Relaxed surfaces of Mo2O3 (Ia-3)

Miller indices refer to the conventional cell with roughly a = 9.9 Å. A slab's termination, or an adsorbate's site, needn't be the most stable one. Unless it was free, the lattice is the bulk crystal's, which may come from another functional.

A (111) slab (48 Mo and 72 O atoms), relaxed in r2SCAN+U with the first 40 atoms held:
120
Lattice="14.0334 0 0 7.0163 12.2992 0 0 0 22.4588" pbc="T T F"
O 6.889 10.185 6.207
O 1.665 0.89 6.319
O 12.265 0.786 6.382
O 10.239 9.914 6.443
O 15.46 6.862 6.523
O 3.22 3.841 6.632
O 8.857 7.169 6.561
O 12.137 7.231 6.604
O 14.137 9.862 6.629
O 8.901 0.568 6.651
O 14.371 3.797 6.724
O 17.391 10.43 6.674
Mo 13.732 5.85 6.9
Mo 17.442 5.99 6.924
Mo 15.902 8.853 6.934
Mo 12.129 9.309 6.986
Mo 13.941 11.995 6.961
Mo 19.211 9.387 7.147
Mo 10.239 11.915 7.124
Mo 7.005 12.082 7.094
Mo 12.591 2.72 7.233
Mo 10.5 6.101 7.178
Mo 8.445 9.157 7.19
Mo 1.777 2.575 7.286
Mo 17.746 12.25 7.278
Mo 8.692 2.417 7.401
Mo 7.372 6.137 7.447
Mo 4.918 3.16 7.459
O 6.639 1.846 7.594
O 8.888 4.596 7.592
O 5.418 5.251 7.622
O 12.03 4.641 7.666
O 17.801 7.977 7.675
O 12.065 11.318 7.849
O 3.618 1.516 7.921
O 10.73 2.111 7.931
O 6.656 8.103 7.898
O 8.618 11.117 8.114
O 19.432 11.174 8.147
O 14.057 1.649 8.192
O 13.98 6.079 8.906
O 12.479 8.876 8.962
O 15.628 8.945 8.965
O 10.422 6.217 9.249
O 1.94 3.065 9.327
O 17.29 12.077 9.321
O 17.244 5.673 9.404
O 8.949 8.671 9.395
O 8.557 2.566 9.463
O 5.165 3.114 9.51
O 7.291 5.827 9.489
O 14.416 11.948 9.462
Mo 6.699 1.594 9.773
Mo 9.025 4.662 9.763
Mo 12.24 5.134 9.755
Mo 5.215 5.228 9.809
Mo 17.276 7.755 9.763
Mo 12.621 10.862 9.844
Mo 3.516 1.785 10.014
Mo 10.528 1.786 9.999
Mo 7.026 7.941 9.988
Mo 14.051 7.928 10
Mo 14.362 1.977 10.247
Mo 15.469 5.005 10.187
Mo 10.811 8.114 10.207
Mo 8.839 10.642 10.188
Mo 15.845 10.728 10.237
Mo 19.059 11.214 10.219
O 1.865 0.456 10.509
O 12.5 1.009 10.541
O 6.76 10.054 10.494
O 13.667 3.925 10.558
O 5.101 7.205 10.583
O 10.84 10.188 10.599
O 5.09 0.504 10.701
O 10.788 3.792 10.668
O 17.669 9.65 10.723
O 12.46 6.923 11.017
O 15.634 6.997 11.048
O 14.119 9.773 11.099
O 6.998 1.922 11.829
O 8.632 4.683 11.824
O 5.42 4.754 11.888
O 10.325 1.462 12.07
O 3.407 2.058 12.109
O 7.393 7.778 12.074
O 16.005 4.554 12.202
O 10.275 7.9 12.273
O 16.043 11.236 12.325
O 14.415 1.722 12.427
O 8.629 10.619 12.376
O 19.189 11.278 12.389
Mo 6.671 9.74 12.537
Mo 2.108 0.411 12.561
Mo 12.362 1.152 12.601
Mo 5.247 1.001 12.741
Mo 10.324 3.617 12.712
Mo 8.467 0.853 12.779
Mo 8.871 6.486 12.803
Mo 5.601 6.722 12.781
Mo 17.575 9.772 12.796
Mo 7.033 3.796 12.909
Mo 3.808 3.965 12.897
Mo 15.948 6.572 13.035
Mo 12.175 7.029 13.043
Mo 14.121 3.88 13.06
Mo 10.627 9.872 13.088
Mo 14.348 10.029 13.105
O 12.143 3.005 13.35
O 10.685 5.449 13.277
O 13.707 12.074 13.297
O 13.929 6.02 13.378
O 5.188 8.708 13.416
O 15.947 8.654 13.402
O 10.824 12.023 13.382
O 12.616 9.01 13.475
O 8.796 2.795 13.619
O 3.813 5.975 13.555
O 5.368 2.69 13.702
O 7.172 5.705 13.767

A (111) slab with H2O added as an adsorbate (2 H, 48 Mo and 73 O atoms, net moment 2 μB), relaxed in r2SCAN+U with the first 40 atoms held:
123
Lattice="14.0334 0 0 7.0163 12.2992 0 0 0 22.4588" pbc="T T F"
O 6.889 10.185 6.207
O 1.665 0.89 6.319
O 12.265 0.786 6.382
O 10.239 9.914 6.443
O 15.46 6.862 6.523
O 3.22 3.841 6.632
O 8.857 7.169 6.561
O 12.137 7.231 6.604
O 14.137 9.862 6.629
O 8.901 0.568 6.651
O 14.371 3.797 6.724
O 17.391 10.43 6.674
Mo 13.732 5.85 6.9
Mo 17.442 5.99 6.924
Mo 15.902 8.853 6.934
Mo 12.129 9.309 6.986
Mo 13.941 11.995 6.961
Mo 19.211 9.387 7.147
Mo 10.239 11.915 7.124
Mo 7.005 12.082 7.094
Mo 12.591 2.72 7.233
Mo 10.5 6.101 7.178
Mo 8.445 9.157 7.19
Mo 1.777 2.575 7.286
Mo 17.746 12.25 7.278
Mo 8.692 2.417 7.401
Mo 7.372 6.137 7.447
Mo 4.918 3.16 7.459
O 6.639 1.846 7.594
O 8.888 4.596 7.592
O 5.418 5.251 7.622
O 12.03 4.641 7.666
O 17.801 7.977 7.675
O 12.065 11.318 7.849
O 3.618 1.516 7.921
O 10.73 2.111 7.931
O 6.656 8.103 7.898
O 8.618 11.117 8.114
O 19.432 11.174 8.147
O 14.057 1.649 8.192
O 14.016 6.099 8.895
O 12.451 8.893 8.975
O 15.632 8.963 8.962
O 10.431 6.225 9.243
O 1.939 3.062 9.326
O 17.28 12.072 9.326
O 17.245 5.677 9.399
O 8.964 8.676 9.4
O 8.544 2.57 9.46
O 5.161 3.109 9.512
O 7.286 5.829 9.494
O 14.39 11.928 9.466
Mo 12.258 5.125 9.735
Mo 6.695 1.596 9.776
Mo 9.039 4.653 9.778
Mo 5.213 5.225 9.813
Mo 17.282 7.766 9.758
Mo 12.629 10.867 9.859
Mo 3.51 1.787 10.01
Mo 10.53 1.807 10.006
Mo 7.027 7.934 9.982
Mo 14.058 7.937 9.989
Mo 14.349 1.974 10.248
Mo 15.471 5.008 10.181
Mo 10.813 8.071 10.198
Mo 8.821 10.641 10.177
Mo 19.041 11.212 10.222
Mo 15.854 10.727 10.251
O 1.863 0.444 10.508
O 12.492 1.003 10.539
O 10.836 3.819 10.524
O 6.773 10.068 10.468
O 13.677 3.922 10.557
O 5.104 7.206 10.577
O 5.077 0.493 10.698
O 17.658 9.64 10.735
O 10.846 10.154 10.782
O 12.478 6.957 11.019
O 15.628 7.003 11.047
O 14.103 9.777 11.096
O 6.969 1.913 11.838
O 8.639 4.59 11.853
O 5.417 4.746 11.89
O 10.293 1.473 12.09
O 3.397 2.05 12.11
O 7.393 7.77 12.061
O 15.995 4.55 12.195
O 10.249 7.908 12.267
O 14.419 1.699 12.422
O 8.65 10.61 12.358
O 16.033 11.213 12.356
O 19.177 11.26 12.391
Mo 6.672 9.727 12.515
Mo 2.093 0.413 12.553
Mo 12.343 1.158 12.62
Mo 5.243 1.006 12.742
Mo 8.44 0.86 12.825
Mo 10.297 3.562 12.807
Mo 8.855 6.434 12.776
Mo 5.605 6.711 12.763
Mo 10.728 9.914 12.821
Mo 3.794 3.975 12.891
Mo 17.582 9.826 12.86
Mo 7.032 3.758 12.956
Mo 15.897 6.552 13.033
Mo 12.107 6.944 13.032
Mo 14.121 3.836 13.081
Mo 14.331 10.043 13.095
O 10.828 11.954 13.339
O 13.672 12.059 13.307
O 10.65 5.516 13.35
O 13.883 5.973 13.383
O 5.237 8.704 13.424
O 12.514 9.082 13.401
O 12.203 2.916 13.469
O 3.794 5.993 13.537
O 15.883 8.632 13.457
O 5.332 2.672 13.717
O 8.656 2.691 13.782
O 7.174 5.708 13.765
H 16.748 9.254 15.055
O 17.444 9.948 15.098
H 18.249 9.485 15.377

A (111) slab with H2O added as an adsorbate (2 H, 48 Mo and 73 O atoms), relaxed in r2SCAN+U with the first 40 atoms held:
123
Lattice="14.0334 0 0 7.0163 12.2992 0 0 0 22.4588" pbc="T T F"
O 6.889 10.185 6.207
O 1.665 0.89 6.319
O 12.265 0.786 6.382
O 10.239 9.914 6.443
O 15.46 6.862 6.523
O 3.22 3.841 6.632
O 8.857 7.169 6.561
O 12.137 7.231 6.604
O 14.137 9.862 6.629
O 8.901 0.568 6.651
O 14.371 3.797 6.724
O 17.391 10.43 6.674
Mo 13.732 5.85 6.9
Mo 17.442 5.99 6.924
Mo 15.902 8.853 6.934
Mo 12.129 9.309 6.986
Mo 13.941 11.995 6.961
Mo 19.211 9.387 7.147
Mo 10.239 11.915 7.124
Mo 7.005 12.082 7.094
Mo 12.591 2.72 7.233
Mo 10.5 6.101 7.178
Mo 8.445 9.157 7.19
Mo 1.777 2.575 7.286
Mo 17.746 12.25 7.278
Mo 8.692 2.417 7.401
Mo 7.372 6.137 7.447
Mo 4.918 3.16 7.459
O 6.639 1.846 7.594
O 8.888 4.596 7.592
O 5.418 5.251 7.622
O 12.03 4.641 7.666
O 17.801 7.977 7.675
O 12.065 11.318 7.849
O 3.618 1.516 7.921
O 10.73 2.111 7.931
O 6.656 8.103 7.898
O 8.618 11.117 8.114
O 19.432 11.174 8.147
O 14.057 1.649 8.192
O 14.014 6.043 8.898
O 12.526 8.876 8.941
O 15.633 8.952 8.956
O 10.443 6.203 9.242
O 1.941 3.06 9.333
O 17.277 12.108 9.328
O 17.258 5.658 9.424
O 8.992 8.668 9.376
O 8.556 2.585 9.473
O 5.17 3.111 9.514
O 7.295 5.84 9.49
O 14.411 11.935 9.49
Mo 12.26 5.11 9.734
Mo 17.317 7.784 9.74
Mo 6.706 1.587 9.795
Mo 9.01 4.682 9.801
Mo 5.222 5.23 9.819
Mo 12.63 10.862 9.853
Mo 3.527 1.773 10.008
Mo 10.522 1.819 10.002
Mo 7.038 7.947 9.994
Mo 14.098 7.905 9.958
Mo 10.864 8.074 10.111
Mo 15.502 4.995 10.206
Mo 8.852 10.631 10.169
Mo 19.042 11.212 10.215
Mo 14.367 1.968 10.251
Mo 15.865 10.708 10.262
O 6.782 10.077 10.444
O 1.865 0.444 10.504
O 17.693 9.665 10.543
O 5.079 0.454 10.596
O 12.484 1.048 10.565
O 13.674 3.92 10.567
O 5.125 7.214 10.572
O 10.788 3.834 10.69
O 10.89 10.126 10.79
O 12.531 6.89 11.002
O 15.645 6.989 11.077
O 14.084 9.727 11.079
O 7.036 1.886 11.896
O 5.424 4.794 11.904
O 8.702 4.851 11.885
O 10.289 1.57 12.091
O 3.44 2.04 12.126
O 10.28 7.738 12.059
O 7.372 7.781 12.085
O 16.011 4.544 12.232
O 8.619 10.574 12.316
O 14.416 1.713 12.444
O 15.843 11.254 12.384
O 19.168 11.346 12.396
Mo 6.621 9.743 12.504
Mo 2.137 0.361 12.555
Mo 12.35 1.183 12.607
Mo 10.324 3.702 12.748
Mo 5.223 1.04 12.755
Mo 5.578 6.772 12.803
Mo 8.529 0.918 12.936
Mo 7.042 3.871 12.942
Mo 3.854 3.966 12.946
Mo 12.141 6.823 12.948
Mo 10.487 9.684 12.871
Mo 14.13 3.842 13.029
Mo 15.947 6.561 13.055
Mo 8.823 6.66 13.092
Mo 14.299 9.789 13.073
Mo 17.529 10.003 13.091
O 12.128 3.076 13.338
O 12.455 8.745 13.331
O 10.771 11.837 13.312
O 13.851 6.029 13.357
O 5.203 8.767 13.441
O 10.731 5.583 13.519
O 15.85 8.641 13.518
O 3.781 5.998 13.571
O 8.832 2.931 13.7
O 5.411 2.826 13.824
O 7.073 5.735 13.875
O 13.802 12.275 13.857
O 9.384 8.442 14.277
H 6.629 0.153 14.79
H 9.062 8.649 15.156

A (111) slab with H2O added as an adsorbate (2 H, 48 Mo and 73 O atoms, net moment 2 μB), relaxed in r2SCAN+U with the first 40 atoms held:
123
Lattice="14.0334 0 0 7.0163 12.2992 0 0 0 22.4588" pbc="T T F"
O 6.889 10.185 6.207
O 1.665 0.89 6.319
O 12.265 0.786 6.382
O 10.239 9.914 6.443
O 15.46 6.862 6.523
O 3.22 3.841 6.632
O 8.857 7.169 6.561
O 12.137 7.231 6.604
O 14.137 9.862 6.629
O 8.901 0.568 6.651
O 14.371 3.797 6.724
O 17.391 10.43 6.674
Mo 13.732 5.85 6.9
Mo 17.442 5.99 6.924
Mo 15.902 8.853 6.934
Mo 12.129 9.309 6.986
Mo 13.941 11.995 6.961
Mo 19.211 9.387 7.147
Mo 10.239 11.915 7.124
Mo 7.005 12.082 7.094
Mo 12.591 2.72 7.233
Mo 10.5 6.101 7.178
Mo 8.445 9.157 7.19
Mo 1.777 2.575 7.286
Mo 17.746 12.25 7.278
Mo 8.692 2.417 7.401
Mo 7.372 6.137 7.447
Mo 4.918 3.16 7.459
O 6.639 1.846 7.594
O 8.888 4.596 7.592
O 5.418 5.251 7.622
O 12.03 4.641 7.666
O 17.801 7.977 7.675
O 12.065 11.318 7.849
O 3.618 1.516 7.921
O 10.73 2.111 7.931
O 6.656 8.103 7.898
O 8.618 11.117 8.114
O 19.432 11.174 8.147
O 14.057 1.649 8.192
O 13.982 6.062 8.913
O 12.455 8.878 8.981
O 15.594 8.902 8.954
O 10.423 6.216 9.248
O 1.934 3.06 9.332
O 17.278 12.083 9.311
O 3.214 5.632 9.428
O 8.977 8.685 9.393
O 8.552 2.564 9.463
O 5.164 3.106 9.511
O 7.3 5.829 9.487
O 14.393 11.926 9.479
Mo 17.289 7.756 9.747
Mo 6.699 1.589 9.771
Mo 9.024 4.653 9.761
Mo 12.243 5.115 9.753
Mo 5.218 5.225 9.809
Mo 12.64 10.86 9.862
Mo 3.509 1.791 10.01
Mo 10.528 1.779 10.001
Mo 7.035 7.949 9.98
Mo 14.055 7.903 10.016
Mo 14.348 1.982 10.25
Mo 15.476 5.007 10.235
Mo 10.813 8.072 10.2
Mo 8.821 10.648 10.182
Mo 15.869 10.68 10.23
Mo 19.038 11.192 10.213
O 1.857 0.453 10.515
O 17.686 9.646 10.515
O 6.783 10.07 10.465
O 12.492 1.016 10.556
O 13.66 3.923 10.576
O 5.123 7.207 10.568
O 5.083 0.499 10.7
O 10.787 3.789 10.67
O 10.852 10.151 10.787
O 12.446 6.913 11.038
O 15.643 6.981 11.078
O 14.093 9.763 11.096
O 7.01 1.92 11.831
O 8.634 4.654 11.821
O 5.451 4.76 11.879
O 10.313 1.457 12.074
O 3.396 2.068 12.106
O 7.425 7.798 12.056
O 15.963 4.562 12.272
O 10.257 7.932 12.279
O 16.007 11.232 12.318
O 14.406 1.716 12.436
O 8.66 10.632 12.362
O 19.189 11.288 12.397
Mo 6.657 9.743 12.53
Mo 2.095 0.434 12.559
Mo 12.35 1.133 12.609
Mo 5.261 1.024 12.729
Mo 10.322 3.591 12.717
Mo 5.624 6.752 12.745
Mo 8.467 0.841 12.804
Mo 8.861 6.471 12.768
Mo 10.726 9.944 12.825
Mo 7.037 3.798 12.911
Mo 3.805 4.007 12.857
Mo 14.078 3.856 13.102
Mo 15.813 6.593 13.148
Mo 12.122 7.003 13.053
Mo 17.564 9.914 13.098
Mo 14.355 10.028 13.102
O 10.673 5.452 13.269
O 10.838 11.981 13.335
O 13.684 12.094 13.303
O 12.109 2.986 13.392
O 13.815 5.981 13.443
O 12.513 9.085 13.425
O 3.843 6.014 13.473
O 5.277 8.719 13.467
O 8.797 2.798 13.639
O 15.813 8.651 13.552
O 5.351 2.711 13.683
O 7.195 5.717 13.754
H 17.162 6.295 15.126
O 16.218 6.451 15.369
H 16.164 7.382 15.622

A (111) slab with H2O added as an adsorbate (2 H, 48 Mo and 73 O atoms, net moment 2 μB), relaxed in r2SCAN+U with the first 40 atoms held:
123
Lattice="14.0334 0 0 7.0163 12.2992 0 0 0 22.4588" pbc="T T F"
O 6.889 10.185 6.207
O 1.665 0.89 6.319
O 12.265 0.786 6.382
O 10.239 9.914 6.443
O 15.46 6.862 6.523
O 3.22 3.841 6.632
O 8.857 7.169 6.561
O 12.137 7.231 6.604
O 14.137 9.862 6.629
O 8.901 0.568 6.651
O 14.371 3.797 6.724
O 17.391 10.43 6.674
Mo 13.732 5.85 6.9
Mo 17.442 5.99 6.924
Mo 15.902 8.853 6.934
Mo 12.129 9.309 6.986
Mo 13.941 11.995 6.961
Mo 19.211 9.387 7.147
Mo 10.239 11.915 7.124
Mo 7.005 12.082 7.094
Mo 12.591 2.72 7.233
Mo 10.5 6.101 7.178
Mo 8.445 9.157 7.19
Mo 1.777 2.575 7.286
Mo 17.746 12.25 7.278
Mo 8.692 2.417 7.401
Mo 7.372 6.137 7.447
Mo 4.918 3.16 7.459
O 6.639 1.846 7.594
O 8.888 4.596 7.592
O 5.418 5.251 7.622
O 12.03 4.641 7.666
O 17.801 7.977 7.675
O 12.065 11.318 7.849
O 3.618 1.516 7.921
O 10.73 2.111 7.931
O 6.656 8.103 7.898
O 8.618 11.117 8.114
O 19.432 11.174 8.147
O 14.057 1.649 8.192
O 14.024 6.065 8.907
O 15.606 8.922 8.95
O 12.461 8.883 8.975
O 10.464 6.21 9.243
O 1.917 3.057 9.337
O 17.277 12.092 9.316
O 17.247 5.64 9.409
O 8.975 8.67 9.395
O 8.543 2.573 9.461
O 5.153 3.104 9.513
O 7.292 5.823 9.491
O 14.39 11.929 9.482
Mo 17.302 7.772 9.731
Mo 6.696 1.591 9.777
Mo 9.038 4.651 9.775
Mo 12.265 5.13 9.762
Mo 5.218 5.222 9.817
Mo 12.637 10.863 9.861
Mo 3.505 1.785 10.006
Mo 10.524 1.807 10.003
Mo 7.026 7.934 9.987
Mo 14.062 7.923 9.997
Mo 15.495 5.004 10.195
Mo 10.821 8.073 10.187
Mo 8.808 10.632 10.178
Mo 15.872 10.701 10.248
Mo 19.031 11.194 10.214
Mo 14.341 1.958 10.255
O 1.842 0.447 10.498
O 10.842 3.827 10.547
O 17.686 9.647 10.508
O 6.771 10.06 10.464
O 12.485 1.017 10.554
O 5.114 7.201 10.566
O 5.069 0.493 10.693
O 13.679 3.943 10.77
O 10.843 10.149 10.775
O 12.478 6.926 11.025
O 15.622 6.974 11.064
O 14.091 9.766 11.09
O 6.977 1.902 11.838
O 8.626 4.595 11.848
O 5.432 4.757 11.891
O 10.275 1.468 12.081
O 3.381 2.048 12.104
O 7.384 7.772 12.067
O 15.949 4.519 12.23
O 10.239 7.899 12.251
O 16.007 11.203 12.341
O 14.389 1.697 12.417
O 8.65 10.61 12.355
O 19.17 11.276 12.394
Mo 2.091 0.404 12.547
Mo 6.641 9.729 12.53
Mo 12.309 1.12 12.612
Mo 5.248 0.996 12.729
Mo 8.428 0.829 12.838
Mo 10.265 3.555 12.782
Mo 8.826 6.436 12.782
Mo 5.596 6.734 12.782
Mo 10.722 9.908 12.812
Mo 13.999 3.829 12.878
Mo 3.803 3.974 12.856
Mo 7.026 3.751 12.957
Mo 12.05 6.94 13.026
Mo 15.88 6.576 13.054
Mo 17.556 9.892 13.108
Mo 14.352 9.99 13.1
O 10.812 11.948 13.324
O 13.649 12.048 13.296
O 10.623 5.504 13.377
O 13.806 5.877 13.416
O 12.5 9.047 13.39
O 12.189 2.927 13.466
O 3.766 5.995 13.479
O 15.824 8.601 13.505
O 5.274 8.706 13.479
O 5.316 2.676 13.698
O 8.649 2.684 13.79
O 7.16 5.7 13.769
H 13.998 4.867 15.043
O 14.215 3.908 15.104
H 13.39 3.476 15.375

A (111) slab with H2O added as an adsorbate (2 H, 48 Mo and 73 O atoms), relaxed in r2SCAN+U with the first 40 atoms held:
123
Lattice="14.0334 0 0 7.0163 12.2992 0 0 0 22.4588" pbc="T T F"
O 6.889 10.185 6.207
O 1.665 0.89 6.319
O 12.265 0.786 6.382
O 10.239 9.914 6.443
O 15.46 6.862 6.523
O 3.22 3.841 6.632
O 8.857 7.169 6.561
O 12.137 7.231 6.604
O 14.137 9.862 6.629
O 8.901 0.568 6.651
O 14.371 3.797 6.724
O 17.391 10.43 6.674
Mo 13.732 5.85 6.9
Mo 17.442 5.99 6.924
Mo 15.902 8.853 6.934
Mo 12.129 9.309 6.986
Mo 13.941 11.995 6.961
Mo 19.211 9.387 7.147
Mo 10.239 11.915 7.124
Mo 7.005 12.082 7.094
Mo 12.591 2.72 7.233
Mo 10.5 6.101 7.178
Mo 8.445 9.157 7.19
Mo 1.777 2.575 7.286
Mo 17.746 12.25 7.278
Mo 8.692 2.417 7.401
Mo 7.372 6.137 7.447
Mo 4.918 3.16 7.459
O 6.639 1.846 7.594
O 8.888 4.596 7.592
O 5.418 5.251 7.622
O 12.03 4.641 7.666
O 17.801 7.977 7.675
O 12.065 11.318 7.849
O 3.618 1.516 7.921
O 10.73 2.111 7.931
O 6.656 8.103 7.898
O 8.618 11.117 8.114
O 19.432 11.174 8.147
O 14.057 1.649 8.192
O 13.974 6.074 8.905
O 12.422 8.849 8.972
O 15.616 8.929 8.96
O 10.417 6.221 9.248
O 1.949 3.071 9.33
O 17.285 12.082 9.32
O 17.251 5.681 9.412
O 8.967 8.694 9.401
O 14.398 11.919 9.449
O 8.555 2.568 9.468
O 5.177 3.119 9.51
O 7.295 5.841 9.49
Mo 12.238 5.124 9.749
Mo 6.689 1.583 9.787
Mo 9.019 4.659 9.767
Mo 5.221 5.233 9.815
Mo 17.285 7.767 9.764
Mo 12.631 10.852 9.849
Mo 3.538 1.783 10.016
Mo 10.524 1.795 10.004
Mo 14.038 7.92 9.993
Mo 7.032 7.955 9.98
Mo 14.368 1.992 10.246
Mo 15.481 5.007 10.195
Mo 10.798 8.072 10.218
Mo 8.833 10.666 10.181
Mo 15.853 10.709 10.221
Mo 19.052 11.226 10.216
O 1.868 0.467 10.516
O 12.502 1.025 10.544
O 6.781 10.087 10.466
O 5.081 0.437 10.591
O 13.666 3.934 10.555
O 5.116 7.22 10.573
O 10.787 3.802 10.666
O 17.677 9.655 10.722
O 10.848 10.146 10.797
O 12.448 6.922 11.035
O 15.623 7.009 11.038
O 14.124 9.749 11.086
O 8.637 4.681 11.822
O 6.958 1.971 11.857
O 5.424 4.804 11.895
O 10.33 1.501 12.08
O 3.423 2.095 12.12
O 7.408 7.815 12.061
O 16 4.585 12.212
O 10.275 7.96 12.309
O 16.035 11.285 12.292
O 14.422 1.77 12.425
O 8.639 10.662 12.352
O 19.2 11.317 12.389
Mo 6.676 9.769 12.516
Mo 2.11 0.466 12.574
Mo 12.368 1.193 12.602
Mo 10.322 3.637 12.718
Mo 8.457 0.911 12.805
Mo 5.236 1.073 12.793
Mo 8.877 6.497 12.765
Mo 5.609 6.765 12.77
Mo 17.576 9.882 12.849
Mo 10.704 10.001 12.846
Mo 3.833 4.008 12.947
Mo 7.005 3.838 12.951
Mo 15.942 6.608 13.024
Mo 12.172 7.067 13.05
Mo 14.124 3.923 13.067
Mo 14.33 10.156 13.075
O 10.705 5.497 13.245
O 12.145 3.044 13.355
O 13.917 6.067 13.394
O 15.91 8.689 13.411
O 5.225 8.756 13.424
O 12.517 9.153 13.414
O 10.752 11.985 13.44
O 13.789 12.112 13.398
O 8.804 2.842 13.644
O 3.814 6.046 13.561
O 7.201 5.782 13.76
O 5.364 2.878 13.859
H 16.717 9.345 15.016
O 17.427 10.027 15.083
H 18.223 9.541 15.347

A (111) slab with H2O added as an adsorbate (2 H, 48 Mo and 73 O atoms), relaxed in r2SCAN+U with the first 40 atoms held:
123
Lattice="14.0334 0 0 7.0163 12.2992 0 0 0 22.4588" pbc="T T F"
O 6.889 10.185 6.207
O 1.665 0.89 6.319
O 12.265 0.786 6.382
O 10.239 9.914 6.443
O 15.46 6.862 6.523
O 3.22 3.841 6.632
O 8.857 7.169 6.561
O 12.137 7.231 6.604
O 14.137 9.862 6.629
O 8.901 0.568 6.651
O 14.371 3.797 6.724
O 17.391 10.43 6.674
Mo 13.732 5.85 6.9
Mo 17.442 5.99 6.924
Mo 15.902 8.853 6.934
Mo 12.129 9.309 6.986
Mo 13.941 11.995 6.961
Mo 19.211 9.387 7.147
Mo 10.239 11.915 7.124
Mo 7.005 12.082 7.094
Mo 12.591 2.72 7.233
Mo 10.5 6.101 7.178
Mo 8.445 9.157 7.19
Mo 1.777 2.575 7.286
Mo 17.746 12.25 7.278
Mo 8.692 2.417 7.401
Mo 7.372 6.137 7.447
Mo 4.918 3.16 7.459
O 6.639 1.846 7.594
O 8.888 4.596 7.592
O 5.418 5.251 7.622
O 12.03 4.641 7.666
O 17.801 7.977 7.675
O 12.065 11.318 7.849
O 3.618 1.516 7.921
O 10.73 2.111 7.931
O 6.656 8.103 7.898
O 8.618 11.117 8.114
O 19.432 11.174 8.147
O 14.057 1.649 8.192
O 14.013 6.045 8.899
O 12.527 8.876 8.941
O 15.633 8.953 8.956
O 10.443 6.203 9.242
O 1.941 3.059 9.333
O 17.279 12.108 9.328
O 17.258 5.659 9.421
O 8.991 8.667 9.375
O 8.556 2.585 9.474
O 5.171 3.11 9.514
O 7.294 5.839 9.49
O 14.411 11.935 9.488
Mo 12.26 5.111 9.733
Mo 17.318 7.785 9.74
Mo 6.706 1.587 9.794
Mo 9.01 4.682 9.8
Mo 5.222 5.229 9.82
Mo 12.631 10.862 9.852
Mo 3.527 1.773 10.008
Mo 10.522 1.818 10.002
Mo 7.037 7.947 9.994
Mo 14.099 7.907 9.959
Mo 10.864 8.074 10.11
Mo 15.502 4.995 10.203
Mo 8.852 10.631 10.169
Mo 19.044 11.211 10.216
Mo 14.367 1.968 10.252
Mo 15.865 10.709 10.261
O 6.782 10.074 10.448
O 1.865 0.443 10.504
O 17.693 9.666 10.546
O 5.079 0.453 10.594
O 12.484 1.048 10.566
O 13.674 3.92 10.569
O 5.123 7.213 10.574
O 10.788 3.834 10.69
O 10.891 10.125 10.79
O 12.531 6.892 11.001
O 15.646 6.989 11.075
O 14.084 9.73 11.081
O 7.036 1.884 11.896
O 5.424 4.793 11.904
O 8.703 4.85 11.885
O 10.288 1.571 12.092
O 3.438 2.04 12.125
O 10.277 7.738 12.057
O 7.371 7.778 12.084
O 16.012 4.544 12.229
O 8.623 10.575 12.312
O 14.417 1.715 12.444
O 15.846 11.255 12.383
O 19.171 11.346 12.397
Mo 6.627 9.741 12.51
Mo 2.135 0.361 12.555
Mo 12.351 1.184 12.608
Mo 10.323 3.701 12.749
Mo 5.219 1.039 12.75
Mo 5.576 6.77 12.804
Mo 8.529 0.917 12.934
Mo 7.041 3.87 12.942
Mo 3.853 3.965 12.947
Mo 12.141 6.824 12.946
Mo 10.488 9.682 12.87
Mo 14.131 3.845 13.028
Mo 15.948 6.561 13.053
Mo 8.821 6.658 13.092
Mo 14.304 9.794 13.076
Mo 17.532 10.003 13.089
O 12.128 3.079 13.337
O 12.454 8.746 13.337
O 10.771 11.834 13.311
O 13.852 6.033 13.355
O 5.2 8.764 13.436
O 10.73 5.587 13.522
O 15.85 8.638 13.514
O 3.781 5.997 13.573
O 8.831 2.93 13.701
O 5.408 2.824 13.822
O 13.797 12.259 13.839
O 7.074 5.733 13.876
O 9.319 8.472 14.263
H 6.619 0.117 14.775
H 9.264 8.509 15.219
